Relaxed crystal structures

BaPdP (P21/c), relaxed in r2SCAN+rVV10:
{"group": "P2_1/c", "cell": {"a": 6.209, "b": 7.78, "c": 7.862, "beta": 128.26}, "sites": [["Ba", "4e", 0.1295, 0.0189, 0.3178], ["Pd", "4e", 0.5002, 0.623, 0.38], ["P", "4e", 0.4258, 0.6741, 0.6378]]}

KBaP (Pnma), relaxed in r2SCAN+rVV10:
{"group": "Pnma", "cell": {"a": 8.146, "b": 4.86, "c": 9.868}, "sites": [["Ba", "4c", 0.0436, 0.25, 0.6723], ["K", "4c", 0.1314, 0.25, 0.0629], ["P", "4c", 0.226, 0.25, 0.3798]]}

RbBaP (P63/mmc), relaxed in r2SCAN+rVV10:
{"group": "P6_3/mmc", "cell": {"a": 5.624, "c": 7.022}, "sites": [["Rb", "2a", 0, 0, 0], ["Ba", "2c", "1/3", "2/3", 0.25], ["P", "2d", "1/3", "2/3", 0.75]]}

CsBaP (Pnma), relaxed in r2SCAN+rVV10:
{"group": "Pnma", "cell": {"a": 9.161, "b": 5.426, "c": 9.156}, "sites": [["Cs", "4c", 0.013, 0.25, 0.1658], ["Ba", "4c", 0.1536, 0.25, 0.5846], ["P", "4c", 0.3052, 0.25, 0.8984]]}

CsHgP (Cmcm), relaxed in r2SCAN+rVV10:
{"group": "Cmcm", "cell": {"a": 7.309, "b": 8.605, "c": 6.861}, "sites": [["Cs", "4c", 0, 0.6203, 0.25], ["Hg", "4a", 0, 0, 0], ["P", "4c", 0, 0.1964, 0.25]]}

CsCdP (Cmce), relaxed in r2SCAN+rVV10:
{"group": "Cmce", "cell": {"a": 11.004, "b": 8.563, "c": 8.598}, "sites": [["Cs", "8d", 0.1873, 0, 0], ["Cd", "8f", 0, 0.1442, 0.3546], ["P", "8f", 0, 0.1534, 0.6511]]}

CsCdP (I41/acd), relaxed in r2SCAN+rVV10:
{"group": "I4_1/acd", "origin": 2, "cell": {"a": 8.581, "c": 22.011}, "sites": [["Cs", "16d", 0, 0.25, 0.2814], ["Cd", "16f", 0.1447, 0.3947, 0.125], ["P", "16f", 0.3477, 0.5977, 0.125]]}

CsZnP (Cmce), relaxed in r2SCAN+rVV10:
{"group": "Cmce", "cell": {"a": 11.22, "b": 7.936, "c": 7.953}, "sites": [["Cs", "8d", 0.1918, 0, 0], ["Zn", "8f", 0, 0.1408, 0.3586], ["P", "8f", 0, 0.1554, 0.6542]]}

RbZnP (Cmce), relaxed in r2SCAN+rVV10:
{"group": "Cmce", "cell": {"a": 10.449, "b": 7.9, "c": 7.917}, "sites": [["Rb", "8d", 0.1881, 0, 0], ["Zn", "8f", 0, 0.1411, 0.3584], ["P", "8f", 0, 0.1556, 0.6545]]}

CsAuP (C2/m), relaxed in r2SCAN:
{"group": "C2/m", "cell": {"a": 9.758, "b": 6.825, "c": 6.529, "beta": 121.93}, "sites": [["Cs", "4i", 0.6448, 0, 0.3779], ["Au", "4e", 0.25, 0.25, 0], ["P", "4i", 0.9483, 0, 0.12]]}

BaTlP (Pnma), relaxed in r2SCAN:
{"group": "Pnma", "cell": {"a": 7.306, "b": 4.607, "c": 11.241}, "sites": [["Tl", "4c", -0.0316, 0.25, 0.1352], ["Ba", "4c", 0.1574, 0.25, 0.635], ["P", "4c", 0.2311, 0.25, 0.9405]]}

RbBaP (Pbcn), relaxed in r2SCAN+rVV10:
{"group": "Pbcn", "cell": {"a": 8.088, "b": 10.861, "c": 9.569}, "sites": [["Rb", "4c", 0, 0.4175, 0.25], ["Rb", "4c", 0, 0.8319, 0.25], ["Ba", "8d", 0.1805, 0.1289, 0.0834], ["P", "8d", 0.2181, 0.126, 0.4176]]}

CsBaP (Pbcn), relaxed in r2SCAN+rVV10:
{"group": "Pbcn", "cell": {"a": 8.836, "b": 10.658, "c": 9.649}, "sites": [["Cs", "4c", 0, 0.4309, 0.25], ["Cs", "4c", 0, 0.8144, 0.25], ["Ba", "8d", 0.163, 0.1293, 0.0852], ["P", "8d", 0.2006, 0.1299, 0.4192]]}

CsBaP (Pbcn), relaxed in r2SCAN+rVV10:
{"group": "Pbcn", "cell": {"a": 9.007, "b": 10.649, "c": 19.017}, "sites": [["Cs", "4c", 0, 0.5618, 0.25], ["Cs", "4c", 0, 0.9388, 0.25], ["Cs", "8d", 0.0109, 0.3094, 0.5223], ["Ba", "8d", 0.1524, 0.2583, 0.1648], ["Ba", "8d", 0.1624, 0.0008, 0.4186], ["P", "8d", 0.1993, 0.2622, 0.336], ["P", "8d", 0.198, 0.0074, 0.5855]]}
